Relaxed structures from a DFT study of interstitial He at the extrinsic stacking fault on (111) in Ge (Fd-3m)

They can include metastable forms, forms that only their symmetry keeps from distorting, and reference structures, such as a clean host or a free molecule. Many lattices were held, and may come from another functional. Learned potentials proposed many of the starting structures, and made any amorphous part.

A periodic cell with the fault and a point defect at one site (168 Ge and 1 He atoms), relaxed in r2SCAN:
169
Lattice="12.0491 -6.9566 0 0 13.9131 0 0 0 22.9983" pbc="T T T"
Ge 6.026 -3.477 2.446
Ge 10.041 -3.478 2.446
Ge 4.017 -0.002 2.447
Ge 2.006 3.481 2.447
Ge 6.027 3.481 2.447
Ge 10.041 3.478 2.446
Ge 0.001 6.958 2.446
Ge 8.032 6.958 2.445
Ge 2.008 10.437 2.446
Ge 8.037 -0.002 2.454
Ge 4.016 6.963 2.455
Ge 12.044 6.955 2.453
Ge 8.034 -4.637 3.264
Ge 2.008 -1.158 3.266
Ge 6.026 -1.159 3.266
Ge 10.045 -1.16 3.268
Ge 0 2.32 3.266
Ge 4.017 2.321 3.261
Ge 8.035 2.32 3.266
Ge 2.009 5.799 3.266
Ge 6.025 5.8 3.266
Ge 10.038 5.796 3.268
Ge 0.001 9.277 3.265
Ge 4.017 9.282 3.269
Ge 8.032 -4.638 5.722
Ge 12.048 -4.638 5.723
Ge 2.007 -1.159 5.724
Ge 6.025 -1.159 5.724
Ge 10.042 -1.161 5.725
Ge 4.016 2.319 5.72
Ge 8.033 2.318 5.724
Ge 2.008 5.798 5.724
Ge 6.024 5.798 5.724
Ge 10.038 5.796 5.725
Ge 0 9.276 5.723
Ge 4.015 9.279 5.726
Ge 10.04 -5.797 6.545
Ge 4.017 -2.316 6.547
Ge 8.033 -2.319 6.545
Ge 2.008 1.16 6.544
Ge 6.024 1.161 6.545
Ge 10.042 1.159 6.545
Ge 0.001 4.638 6.547
Ge 4.017 4.638 6.545
Ge 8.031 4.637 6.547
Ge 2.008 8.117 6.546
Ge 6.024 8.118 6.545
Ge -0.001 11.595 6.545
Ge 4.016 -2.319 9.026
Ge 8.033 -2.32 9.025
Ge 2.008 1.159 9.025
Ge 6.024 1.159 9.025
Ge 10.041 1.159 9.025
Ge 0 4.637 9.026
Ge 4.015 4.637 9.025
Ge 8.032 4.637 9.026
Ge 12.048 4.637 9.025
Ge 2.008 8.116 9.025
Ge 6.024 8.116 9.025
Ge 10.039 8.115 9.025
Ge 12.047 -4.639 9.846
Ge 6.024 -1.161 9.846
Ge 10.04 -1.161 9.846
Ge 4.015 2.317 9.846
Ge 8.032 2.317 9.846
Ge 12.048 2.318 9.847
Ge 2.007 5.797 9.846
Ge 6.023 5.797 9.846
Ge 10.039 5.796 9.847
Ge 4.015 9.275 9.847
Ge 8.031 9.274 9.847
Ge 2.006 12.753 9.846
Ge 8.033 -4.638 12.3
Ge 12.047 -4.639 12.299
Ge 6.026 -1.161 12.299
Ge 10.041 -1.16 12.3
Ge 4.016 2.318 12.3
Ge 8.035 2.318 12.299
Ge 2.008 5.798 12.299
Ge 6.024 5.798 12.299
Ge 10.041 5.797 12.3
Ge 0 9.275 12.301
Ge 4.016 9.275 12.301
Ge 2.007 12.753 12.299
Ge 10.039 -3.479 13.122
Ge 4.016 -0.004 13.117
Ge 8.032 -0.001 13.122
Ge 12.048 0 13.122
Ge 2.005 3.479 13.117
Ge 6.026 3.478 13.116
Ge 10.041 3.478 13.122
Ge 4.015 6.956 13.123
Ge 8.032 6.956 13.122
Ge 12.048 6.956 13.123
Ge 2.007 10.434 13.122
Ge 6.024 10.433 13.122
Ge 10.039 -3.478 15.602
Ge -0.001 -0.001 15.603
Ge 4.016 -0.007 15.596
Ge 8.033 -0.001 15.602
Ge 12.048 0 15.602
Ge 2.002 3.481 15.596
Ge 6.03 3.481 15.595
Ge 10.041 3.478 15.602
Ge 4.016 6.956 15.603
Ge 8.033 6.956 15.602
Ge 2.008 10.433 15.602
Ge 6.024 10.433 15.602
Ge 8.033 -4.638 16.426
Ge 12.048 -4.637 16.424
Ge 6.026 -1.161 16.424
Ge 10.041 -1.16 16.426
Ge 4.017 2.319 16.392
Ge 8.035 2.319 16.424
Ge 2.007 5.798 16.424
Ge 6.026 5.798 16.424
Ge 10.041 5.797 16.426
Ge 0 9.276 16.426
Ge 4.016 9.275 16.427
Ge 2.008 12.752 16.424
Ge 4.016 2.319 18.835
Ge 8.033 -4.638 18.885
Ge 12.046 -4.64 18.882
Ge 6.027 -1.16 18.882
Ge 10.043 -1.161 18.885
Ge 8.035 2.316 18.882
Ge 2.009 5.801 18.882
Ge 6.024 5.801 18.882
Ge 10.038 5.795 18.885
Ge 0 9.276 18.885
Ge 4.016 9.279 18.885
Ge 2.005 12.753 18.882
Ge 4.017 -2.315 19.704
Ge 8.035 -2.319 19.703
Ge 2.002 1.156 19.698
Ge 6.031 1.157 19.698
Ge 10.043 1.158 19.703
Ge 0.003 4.637 19.704
Ge 4.017 4.646 19.698
Ge 8.031 4.636 19.703
Ge 12.048 4.637 19.702
Ge 2.009 8.119 19.703
Ge 6.025 8.119 19.703
Ge 10.04 8.115 19.702
He 4.013 2.318 21.342
Ge 4.017 -2.319 22.165
Ge 8.038 -2.324 22.163
Ge 1.97 1.138 22.179
Ge 6.065 1.139 22.179
Ge 10.05 1.16 22.163
Ge 0 4.64 22.165
Ge 8.035 4.64 22.164
Ge 12.045 4.633 22.162
Ge 4.018 4.685 22.179
Ge 2.005 8.124 22.163
Ge 6.029 8.124 22.163
Ge 10.033 8.117 22.162
Ge 6.028 -3.473 22.985
Ge 10.044 -3.48 22.984
Ge 4.018 -0.005 22.988
Ge 8.06 -0.013 22.995
Ge 2.005 3.484 22.988
Ge 6.032 3.484 22.988
Ge 10.041 3.477 22.984
Ge 12.024 6.943 22.995
Ge 0.005 6.958 22.985
Ge 4.018 6.989 22.996
Ge 8.03 6.958 22.984
Ge 2.007 10.44 22.984
